Relaxed structures from a DFT study of Si on Hf's site in a stack of monoclinic HfO2(010) between Mo(110) electrodes

They can include metastable forms and reference structures, such as a clean host or a free molecule. Learned potentials proposed many of the starting structures, and made any amorphous part.

A periodic cell (Hf55Mo75O112Si), relaxed in r2SCAN:
243
Lattice="10.59 0 0 -1.6816 10.0883 0 0.6864 0.2743 29.7696" pbc="T T T"
Mo 3.653 1.659 0.006
Mo 6.497 2.268 0.003
Mo 1.221 3.637 0.041
Mo 6.797 7.663 0.028
Mo 9.137 2.946 0.072
Mo 1.399 6.365 0.12
Mo 1.697 8.958 0.072
Mo 9 0.255 0.173
Mo 6.665 5.058 0.162
Mo 4.947 0.642 2.155
Mo 7.6 1.289 2.187
Mo 2.455 2.657 2.216
Mo 5.155 3.318 2.171
Mo 7.907 4.016 2.193
Mo -0.037 4.657 2.219
Mo 2.722 5.349 2.167
Mo 5.396 5.992 2.196
Mo 8.149 6.734 2.215
Mo 0.255 7.323 2.204
Mo 3.016 8.04 2.167
Mo 5.691 8.703 2.179
Mo 8.434 9.398 2.21
Mo 0.539 10.051 2.191
Mo -0.211 1.974 2.257
Mo 8.84 0.302 4.425
Mo 0.969 0.984 4.418
Mo 3.693 1.658 4.4
Mo 6.4 2.335 4.39
Mo 9.096 2.995 4.424
Mo 1.239 3.675 4.41
Mo 3.944 4.346 4.404
Mo 6.645 5.02 4.412
Mo 9.368 5.681 4.43
Mo 1.481 6.347 4.405
Mo 4.2 7.032 4.406
Mo 6.923 7.699 4.4
Mo -0.965 8.386 4.435
Mo 1.755 9.051 4.39
Mo 4.457 9.717 4.419
Mo 4.938 0.645 6.604
Mo 7.64 1.32 6.607
Mo 10.333 1.997 6.633
Mo 2.522 2.695 6.62
Mo 7.891 4.01 6.632
Mo 0.004 4.677 6.64
Mo 2.718 5.349 6.604
Mo 5.45 6.05 6.633
Mo 0.269 7.38 6.607
Mo 2.93 8.038 6.595
Mo 8.375 9.396 6.647
Mo 0.527 10.078 6.615
Mo 5.203 3.344 6.662
Mo 8.134 6.724 6.674
Mo 5.656 8.71 6.666
Mo 1.031 1.085 8.705
Mo 4.041 7.013 8.696
Mo 1.702 9.208 8.703
Mo 8.73 0.295 8.81
Mo 6.312 2.305 8.781
Mo 1.398 3.679 8.818
Mo 6.668 5.162 8.799
Mo 9.535 5.699 8.785
Mo -0.967 8.46 8.832
Mo 4.525 9.749 8.819
Mo 3.662 1.635 8.86
Mo 9.022 2.967 8.859
Mo 3.981 4.402 8.889
Mo 1.447 6.307 8.905
Mo 7.073 7.715 8.949
O 7.326 3.557 10.055
O 4.843 2.728 10.38
O 9.757 4.244 10.388
O 3.668 8.553 10.379
O 0.508 9.056 10.462
O 9.054 1.49 10.584
O 6.826 6.255 10.701
O 1.433 6.496 10.978
Hf 5.117 7.29 11.225
Hf 0.123 2.548 11.294
Hf -0.396 7.408 11.369
Hf 8.061 4.754 11.606
Hf 2.586 4.989 11.563
Hf 2.089 9.626 11.687
Hf 7.43 9.845 11.721
Si 5.253 2.491 11.939
O 0.215 0.764 12.328
O 5.377 0.899 12.256
O 4.409 5.751 12.317
O 9.685 5.818 12.483
O 6.531 3.353 12.577
O 1.386 3.512 12.658
O 6.015 8.476 12.669
O 4.086 3.245 12.832
O 9.266 3.358 12.847
O 8.646 8.401 12.766
O 0.711 8.41 12.882
O 3.303 8.495 12.958
O 2.822 0.794 13.103
O 8.059 0.797 13.166
O 7.172 5.753 13.263
O 1.961 5.8 13.403
Hf -0.57 9.794 13.844
Hf 0.156 4.816 13.909
Hf 5.419 4.842 13.886
Hf 4.697 9.8 13.871
Hf 2.735 2.493 14.294
Hf 8.07 2.508 14.305
Hf 7.297 7.546 14.269
Hf 1.993 7.576 14.375
O 1.017 1.477 14.904
O 6.27 1.488 14.884
O 5.425 6.591 14.885
O 0.164 6.551 14.99
O 4.165 3.935 15.328
O 8.682 8.951 15.306
O 1.533 3.889 15.435
O 6.819 3.91 15.371
O 9.483 3.921 15.364
O 3.413 8.989 15.417
O 6.045 8.967 15.363
O 0.74 8.988 15.461
O 3.653 1.497 15.803
O 8.964 1.484 15.787
O 8.097 6.538 15.827
O 2.824 6.559 15.924
Hf 5.41 2.542 16.449
Hf 0.135 2.538 16.467
Hf -0.705 7.593 16.49
Hf 4.598 7.582 16.495
Hf 2.838 4.782 16.916
Hf 8.133 4.786 16.896
Hf 2.019 9.84 16.923
Hf 7.31 9.829 16.886
O 5.456 0.81 17.535
O 10.75 0.777 17.51
O 4.635 5.809 17.52
O 9.884 5.83 17.546
O 1.417 3.409 17.941
O 6.715 3.413 17.907
O 5.885 8.463 17.919
O 4.071 3.399 18.02
O 9.366 3.391 18.001
O 0.59 8.452 17.956
O 8.518 8.45 18.004
O 3.244 8.459 18.052
O 2.814 0.8 18.429
O 8.102 0.791 18.398
O 7.26 5.833 18.424
O 1.98 5.829 18.451
Hf 0.201 4.81 19.068
Hf 5.501 4.801 19.069
Hf -0.635 9.854 19.065
Hf 4.658 9.852 19.07
Hf 8.088 2.542 19.488
Hf 2.785 2.55 19.514
Hf 1.943 7.588 19.519
Hf 7.235 7.582 19.498
O 1.022 1.521 20.111
O 6.319 1.515 20.13
O 0.173 6.567 20.125
O 5.458 6.564 20.121
O 4.215 3.947 20.548
O 9.502 3.945 20.509
O 8.658 8.979 20.503
O 1.57 3.949 20.623
O 6.865 3.939 20.604
O 0.716 8.99 20.623
O 3.368 8.99 20.55
O 6.011 8.977 20.617
O 3.665 1.53 21.043
O 8.977 1.511 20.988
O 8.108 6.556 21.02
O 2.816 6.565 21.058
Hf 0.151 2.575 21.656
Hf 5.449 2.565 21.665
Hf -0.72 7.609 21.66
Hf 4.583 7.59 21.685
Hf 2.872 4.819 22.128
Hf 8.147 4.807 22.098
Hf 2.005 9.854 22.102
Hf 7.292 9.857 22.075
O 5.462 0.816 22.725
O 10.763 0.794 22.672
O 4.654 5.833 22.733
O 9.927 5.833 22.684
O 6.755 3.421 23.123
O 9.39 3.395 23.131
O 1.472 3.455 23.127
O 0.552 8.494 23.137
O 3.2 8.471 23.23
O 5.838 8.471 23.161
O 8.488 8.451 23.158
O 4.119 3.433 23.256
O 8.105 0.774 23.603
O 2.886 0.773 23.676
O 2.028 5.873 23.685
O 7.298 5.852 23.67
Hf 0.219 4.862 24.238
Hf -0.7 9.886 24.245
Hf 5.544 4.806 24.305
Hf 4.599 9.884 24.268
Hf 2.857 2.548 24.695
Hf 8.175 2.535 24.668
Hf 1.856 7.645 24.718
Hf 7.192 7.64 24.689
O 1.083 1.587 25.168
O 0.094 6.634 25.242
O 5.413 6.578 25.345
O 6.424 1.481 25.371
O 9.526 3.995 25.567
O 8.53 9.055 25.629
O 6.94 3.873 25.786
O 4.314 4.024 25.837
O 3.239 9.051 25.765
O 1.625 3.925 25.896
O 0.571 8.978 25.871
O 5.884 8.974 25.881
O 9.252 1.483 26.096
O 3.883 1.662 26.239
O 2.694 6.64 26.331
O 7.994 6.681 26.308
Hf 4.451 7.657 26.802
Hf 0.352 2.555 26.901
Hf 9.733 7.696 26.876
Hf 5.69 2.549 27.015
Hf 2.972 4.843 27.215
Hf 8.299 4.83 27.167
Hf 6.981 10.057 27.233
Hf 1.564 10.134 27.254
O 1.52 1.033 27.616
O 10.043 5.843 27.635
O 7.235 1.356 27.93
O 9.362 3.275 27.928
O 4.536 6.01 28.064
O 6.648 4.128 28.293
O 8.518 9.089 28.304
O 4.967 0.42 28.382
Mo 1.713 1.331 29.648
Mo 10.064 6.057 29.629
Mo 5.046 10.034 29.57
Mo 4.579 4.535 29.68
Mo 4.979 7.344 29.718
Mo -0.279 8.608 29.706

A periodic cell (Hf55Mo75O112Si), relaxed in r2SCAN:
243
Lattice="10.59 0 0 -1.6816 10.0883 0 0.6864 0.2743 29.7696" pbc="T T T"
Mo 3.635 1.68 0.018
Mo 6.445 2.285 0.016
Mo 1.196 3.646 0.045
Mo 6.76 7.679 0.031
Mo 9.107 2.95 0.077
Mo 1.36 6.385 0.142
Mo 1.665 8.972 0.09
Mo 8.964 0.265 0.189
Mo 6.635 5.065 0.154
Mo 4.908 0.663 2.175
Mo 7.555 1.306 2.199
Mo 2.415 2.671 2.224
Mo 5.116 3.34 2.191
Mo 7.861 4.032 2.198
Mo -0.083 4.669 2.226
Mo 2.682 5.371 2.176
Mo 5.355 6.008 2.205
Mo 8.105 6.746 2.223
Mo 0.208 7.338 2.219
Mo 2.978 8.063 2.179
Mo 5.65 8.721 2.191
Mo 8.391 9.412 2.223
Mo 0.495 10.064 2.196
Mo -0.259 1.992 2.268
Mo 8.783 0.332 4.445
Mo 0.923 1.008 4.42
Mo 3.644 1.671 4.41
Mo 6.349 2.362 4.42
Mo 9.035 3.015 4.433
Mo 1.193 3.702 4.418
Mo 3.899 4.353 4.421
Mo 6.602 5.044 4.422
Mo 9.305 5.698 4.444
Mo 1.444 6.37 4.401
Mo 4.16 7.053 4.417
Mo 6.869 7.725 4.399
Mo -1.012 8.408 4.447
Mo 1.72 9.077 4.39
Mo 4.409 9.745 4.446
Mo 10.271 2.026 6.621
Mo 2.45 2.71 6.644
Mo -0.04 4.721 6.645
Mo 2.673 5.379 6.623
Mo 5.406 6.086 6.618
Mo 0.219 7.412 6.599
Mo 2.893 8.061 6.604
Mo 8.297 9.389 6.625
Mo 0.484 10.114 6.62
Mo 4.898 0.695 6.662
Mo 7.576 1.357 6.67
Mo 5.133 3.358 6.668
Mo 7.82 4.02 6.681
Mo 8.08 6.726 6.69
Mo 5.605 8.748 6.679
Mo 0.858 0.978 8.621
Mo 1.632 9.2 8.649
Mo 4.005 7.118 8.72
Mo 8.693 0.328 8.827
Mo 1.367 3.668 8.805
Mo 3.96 4.533 8.803
Mo 6.485 5.124 8.849
Mo 9.529 5.732 8.772
Mo -1.016 8.459 8.847
Mo 9.072 2.992 8.854
Mo 1.399 6.316 8.922
Mo 7.012 7.733 8.921
Mo 4.416 9.816 8.883
Mo 3.558 1.794 8.966
Mo 6.092 2.314 9.048
O 7.366 3.624 10.032
O 1.797 1.997 10.207
O 9.74 4.29 10.409
O 3.751 8.547 10.463
O 0.552 9.083 10.477
O 9.02 1.488 10.608
O 6.905 6.21 10.658
O 1.472 6.484 10.979
Hf 5.204 7.264 11.216
Hf 0.134 2.524 11.276
Hf -0.341 7.406 11.399
Hf 2.686 4.987 11.579
Si 5.392 2.395 11.685
Hf 8.088 4.687 11.686
Hf 2.156 9.604 11.708
Hf 7.446 9.835 11.742
O 4.456 5.767 12.336
O 0.199 0.766 12.361
O 5.407 0.851 12.359
O 9.715 5.817 12.504
O 6.624 3.317 12.589
O 1.445 3.527 12.607
O 4.177 3.203 12.674
O 6.042 8.456 12.68
O 8.676 8.392 12.766
O 9.339 3.334 12.862
O 0.746 8.396 12.892
O 3.319 8.465 12.994
O 2.841 0.769 13.081
O 8.094 0.771 13.186
O 7.199 5.753 13.243
O 2.013 5.795 13.393
Hf 5.469 4.768 13.839
Hf -0.541 9.79 13.843
Hf 0.219 4.799 13.905
Hf 4.717 9.789 13.875
Hf 2.819 2.477 14.215
Hf 8.112 2.482 14.314
Hf 7.322 7.527 14.281
Hf 2.031 7.562 14.391
O 1.085 1.478 14.884
O 6.35 1.452 14.939
O 5.477 6.538 14.89
O 0.216 6.526 15.001
O 4.211 3.898 15.27
O 8.721 8.937 15.307
O 1.595 3.872 15.404
O 6.868 3.892 15.369
O 9.535 3.906 15.364
O 6.089 8.931 15.376
O 3.454 8.969 15.435
O 0.775 8.975 15.461
O 3.708 1.475 15.764
O 9.028 1.462 15.783
O 8.147 6.516 15.819
O 2.873 6.535 15.919
Hf 0.194 2.517 16.443
Hf 5.449 2.521 16.439
Hf 4.65 7.549 16.479
Hf -0.667 7.578 16.484
Hf 2.874 4.758 16.901
Hf 8.174 4.766 16.892
Hf 2.057 9.832 16.916
Hf 7.348 9.813 16.884
O 5.478 0.803 17.548
O 10.794 0.761 17.503
O 4.671 5.781 17.513
O 9.917 5.819 17.549
O 1.453 3.395 17.928
O 6.751 3.396 17.906
O 5.917 8.443 17.924
O 4.103 3.381 18.006
O 9.405 3.374 17.998
O 0.624 8.438 17.955
O 8.553 8.435 18.003
O 3.278 8.443 18.052
O 2.842 0.79 18.421
O 8.132 0.776 18.392
O 2.013 5.811 18.437
O 7.292 5.819 18.418
Hf 0.234 4.794 19.058
Hf 5.535 4.785 19.061
Hf -0.602 9.84 19.057
Hf 4.687 9.834 19.062
Hf 2.816 2.537 19.504
Hf 8.12 2.529 19.478
Hf 1.975 7.572 19.506
Hf 7.265 7.568 19.489
O 1.054 1.508 20.108
O 6.353 1.498 20.131
O 5.489 6.547 20.119
O 0.206 6.55 20.121
O 4.245 3.932 20.541
O 9.533 3.934 20.506
O 3.396 8.978 20.55
O 8.687 8.968 20.5
O 1.602 3.934 20.617
O 6.897 3.925 20.6
O 0.747 8.975 20.62
O 6.04 8.961 20.616
O 3.694 1.517 21.036
O 9.008 1.499 20.983
O 8.139 6.543 21.015
O 2.846 6.551 21.051
Hf 0.178 2.564 21.647
Hf -0.691 7.597 21.648
Hf 5.478 2.55 21.654
Hf 4.611 7.578 21.675
Hf 2.897 4.809 22.121
Hf 8.174 4.796 22.089
Hf 2.03 9.842 22.095
Hf 7.317 9.847 22.068
O 5.483 0.807 22.725
O 10.786 0.785 22.67
O 4.677 5.822 22.729
O 9.951 5.825 22.682
O 1.494 3.447 23.125
O 6.778 3.41 23.117
O 9.415 3.386 23.128
O 0.573 8.485 23.136
O 8.51 8.441 23.152
O 3.222 8.46 23.227
O 5.858 8.462 23.161
O 4.142 3.423 23.255
O 8.127 0.764 23.6
O 2.906 0.764 23.673
O 7.318 5.843 23.663
O 2.049 5.866 23.682
Hf 0.241 4.856 24.231
Hf -0.681 9.877 24.238
Hf 5.565 4.796 24.297
Hf 4.618 9.874 24.263
Hf 2.872 2.538 24.687
Hf 8.193 2.527 24.656
Hf 1.874 7.64 24.713
Hf 7.213 7.633 24.679
O 1.099 1.578 25.168
O 0.112 6.626 25.247
O 5.432 6.567 25.341
O 6.442 1.473 25.373
O 9.548 3.985 25.565
O 8.552 9.045 25.621
O 6.959 3.867 25.771
O 4.332 4.02 25.841
O 3.262 9.037 25.761
O 1.642 3.917 25.892
O 0.589 8.973 25.875
O 5.904 8.964 25.882
O 9.26 1.477 26.1
O 3.893 1.656 26.242
O 2.707 6.634 26.331
O 8.008 6.676 26.303
Hf 4.47 7.641 26.791
Hf 0.359 2.558 26.893
Hf 9.744 7.693 26.87
Hf 5.704 2.556 27.003
Hf 2.981 4.839 27.211
Hf 8.315 4.823 27.156
Hf 6.969 10.064 27.238
Hf 1.556 10.141 27.262
O 1.514 1.037 27.625
O 10.047 5.847 27.651
O 7.222 1.35 27.941
O 9.372 3.269 27.928
O 4.539 6.003 28.071
O 6.678 4.12 28.268
O 8.497 9.097 28.309
O 4.945 0.419 28.405
Mo 10.013 6.065 29.644
Mo 5.013 10.04 29.58
Mo 1.687 1.342 29.662
Mo 4.517 4.562 29.715
Mo 4.944 7.358 29.718
Mo -0.33 8.625 29.711

A periodic cell (Hf56Mo75O112), relaxed in r2SCAN:
243
Lattice="10.59 0 0 -1.6816 10.0883 0 0.6864 0.2743 29.7696" pbc="T T T"
Mo 3.662 1.618 0.005
Mo 1.228 3.602 0.031
Mo 6.796 7.628 0.021
Mo 9.132 2.9 0.061
Mo 1.388 6.325 0.115
Mo 1.687 8.909 0.069
Mo 8.992 0.213 0.17
Mo 6.662 5.018 0.158
Mo 4.942 0.597 2.148
Mo 7.592 1.243 2.172
Mo -0.216 1.93 2.242
Mo 2.452 2.605 2.2
Mo 5.15 3.276 2.161
Mo 7.901 3.97 2.181
Mo -0.042 4.609 2.205
Mo 2.721 5.304 2.16
Mo 5.384 5.948 2.187
Mo 8.144 6.684 2.209
Mo 0.244 7.275 2.201
Mo 3.005 7.994 2.157
Mo 5.685 8.655 2.173
Mo 8.427 9.347 2.209
Mo 0.53 10.002 2.179
Mo 8.838 0.251 4.412
Mo 0.973 0.928 4.392
Mo 3.682 1.598 4.381
Mo 6.395 2.284 4.379
Mo 9.083 2.947 4.406
Mo 1.237 3.622 4.394
Mo 3.937 4.29 4.395
Mo 6.637 4.969 4.411
Mo 9.358 5.627 4.421
Mo 1.484 6.291 4.391
Mo 4.197 6.977 4.398
Mo 6.906 7.646 4.378
Mo -0.965 8.332 4.431
Mo 1.757 8.991 4.367
Mo 4.447 9.664 4.41
Mo 4.933 0.587 6.597
Mo 7.619 1.265 6.596
Mo 10.326 1.936 6.604
Mo 2.495 2.627 6.606
Mo 5.161 3.275 6.625
Mo 7.875 3.964 6.638
Mo 0.003 4.644 6.623
Mo 2.704 5.301 6.594
Mo 5.449 5.999 6.623
Mo 0.268 7.334 6.597
Mo 2.936 7.971 6.583
Mo 5.652 8.656 6.643
Mo 8.351 9.306 6.599
Mo 0.531 10.03 6.615
Mo 8.113 6.634 6.673
Mo 0.924 0.884 8.618
Mo 6.346 2.242 8.679
Mo 9.144 2.882 8.741
Mo 1.424 3.562 8.743
Mo 9.523 5.618 8.745
Mo 4.025 7.041 8.694
Mo 1.72 9.13 8.674
Mo 8.754 0.21 8.789
Mo 4.009 4.391 8.844
Mo -0.963 8.334 8.815
Mo 4.465 9.723 8.821
Mo 6.488 4.999 8.888
Mo 1.428 6.202 8.926
Mo 7.059 7.655 8.897
Mo 3.666 1.736 9.027
O 1.779 1.976 10.167
O 6.88 3.469 10.397
O 9.474 4.225 10.376
O 3.708 8.483 10.414
O 0.546 9.075 10.428
O 9.031 1.476 10.536
O 6.898 6.201 10.62
O 1.459 6.442 10.973
Hf 0.102 2.591 11.24
Hf 5.232 7.317 11.218
Hf 5.306 2.58 11.384
Hf -0.307 7.4 11.404
Hf 2.731 4.969 11.618
Hf 2.158 9.665 11.707
Hf 7.996 4.703 11.773
Hf 7.432 9.909 11.778
O 0.199 0.833 12.341
O 5.457 0.801 12.288
O 4.464 5.882 12.361
O 9.677 5.83 12.483
O 1.383 3.579 12.571
O 6.018 8.532 12.68
O 4.026 3.46 12.796
O 8.66 8.463 12.775
O 9.327 3.358 12.867
O 6.654 3.472 12.883
O 0.73 8.451 12.875
O 3.296 8.5 13.006
O 2.856 0.835 13.102
O 8.088 0.844 13.205
O 7.146 5.905 13.238
O 2 5.83 13.406
Hf -0.549 9.849 13.836
Hf 0.2 4.836 13.899
Hf 5.43 4.862 13.92
Hf 4.685 9.849 13.876
Hf 2.797 2.539 14.267
Hf 8.07 2.567 14.338
Hf 7.305 7.62 14.311
Hf 2.015 7.602 14.39
O 1.05 1.531 14.886
O 5.468 6.626 14.948
O 6.311 1.512 14.953
O 0.183 6.58 14.981
O 8.712 9.006 15.317
O 1.568 3.925 15.412
O 4.197 3.955 15.355
O 9.508 3.966 15.366
O 3.431 9.021 15.447
O 6.07 9.012 15.397
O 6.839 3.974 15.466
O 0.758 9.024 15.459
O 3.682 1.529 15.799
O 8.992 1.527 15.825
O 8.134 6.58 15.835
O 2.847 6.585 15.936
Hf 0.162 2.565 16.452
Hf 5.439 2.571 16.479
Hf -0.681 7.627 16.48
Hf 4.621 7.615 16.512
Hf 2.859 4.809 16.922
Hf 8.158 4.827 16.918
Hf 2.038 9.875 16.923
Hf 7.331 9.873 16.898
O 10.784 0.812 17.515
O 5.461 0.842 17.571
O 4.641 5.841 17.551
O 9.915 5.872 17.556
O 1.437 3.439 17.936
O 5.901 8.492 17.947
O 4.087 3.428 18.04
O 6.735 3.434 17.96
O 9.388 3.428 18.013
O 0.611 8.481 17.959
O 8.54 8.484 18.014
O 3.256 8.49 18.073
O 2.826 0.829 18.437
O 8.119 0.819 18.42
O 7.272 5.868 18.437
O 1.995 5.854 18.461
Hf 0.218 4.835 19.066
Hf 5.514 4.827 19.082
Hf -0.619 9.877 19.062
Hf 4.671 9.877 19.083
Hf 2.798 2.573 19.516
Hf 8.103 2.574 19.493
Hf 1.957 7.612 19.519
Hf 7.25 7.616 19.501
O 1.034 1.544 20.117
O 0.187 6.589 20.133
O 5.478 6.587 20.142
O 6.34 1.535 20.155
O 9.516 3.97 20.519
O 8.673 9.003 20.513
O 1.583 3.97 20.629
O 4.228 3.968 20.564
O 6.878 3.965 20.625
O 0.729 9.012 20.63
O 3.382 9.011 20.568
O 6.024 9 20.635
O 8.992 1.535 21.003
O 8.122 6.58 21.029
O 3.676 1.551 21.051
O 2.828 6.585 21.065
Hf 0.163 2.592 21.653
Hf 5.463 2.582 21.669
Hf -0.707 7.627 21.656
Hf 4.596 7.607 21.687
Hf 2.883 4.837 22.125
Hf 8.161 4.829 22.097
Hf 2.017 9.871 22.101
Hf 7.306 9.878 22.076
O 5.468 0.833 22.737
O 10.778 0.811 22.679
O 4.661 5.85 22.744
O 9.94 5.853 22.691
O 6.767 3.434 23.133
O 9.402 3.415 23.137
O 1.484 3.467 23.134
O 0.561 8.507 23.143
O 3.207 8.486 23.24
O 5.845 8.482 23.174
O 8.497 8.469 23.17
O 4.128 3.448 23.264
O 8.113 0.784 23.61
O 2.894 0.782 23.686
O 2.035 5.883 23.692
O 7.304 5.867 23.675
Hf 0.225 4.87 24.233
Hf -0.695 9.895 24.244
Hf 5.55 4.818 24.301
Hf 4.604 9.893 24.267
Hf 8.181 2.549 24.657
Hf 2.861 2.557 24.688
Hf 1.862 7.656 24.713
Hf 7.197 7.652 24.686
O 1.088 1.596 25.17
O 0.1 6.64 25.247
O 6.427 1.495 25.367
O 5.418 6.585 25.354
O 9.537 3.998 25.572
O 8.533 9.063 25.641
O 6.946 3.883 25.784
O 4.322 4.029 25.841
O 3.242 9.056 25.774
O 1.63 3.929 25.9
O 0.572 8.981 25.874
O 5.886 8.98 25.889
O 9.255 1.488 26.093
O 3.888 1.668 26.247
O 2.698 6.649 26.334
O 7.999 6.684 26.31
Hf 4.456 7.659 26.803
Hf 0.352 2.56 26.894
Hf 9.741 7.687 26.869
Hf 5.7 2.556 26.997
Hf 2.974 4.85 27.202
Hf 8.3 4.829 27.162
Hf 1.568 10.139 27.241
Hf 7.001 10.056 27.22
O 1.515 1.03 27.611
O 10.048 5.831 27.633
O 7.221 1.324 27.921
O 9.352 3.262 27.926
O 4.542 5.994 28.061
O 6.657 4.102 28.287
O 8.519 9.064 28.307
O 4.964 0.356 28.389
Mo 1.708 1.292 29.646
Mo 10.059 6.025 29.623
Mo 5.039 9.99 29.557
Mo 4.564 4.496 29.676
Mo 4.98 7.302 29.715
Mo -0.293 8.581 29.703
Mo 7.169 2.5 29.762
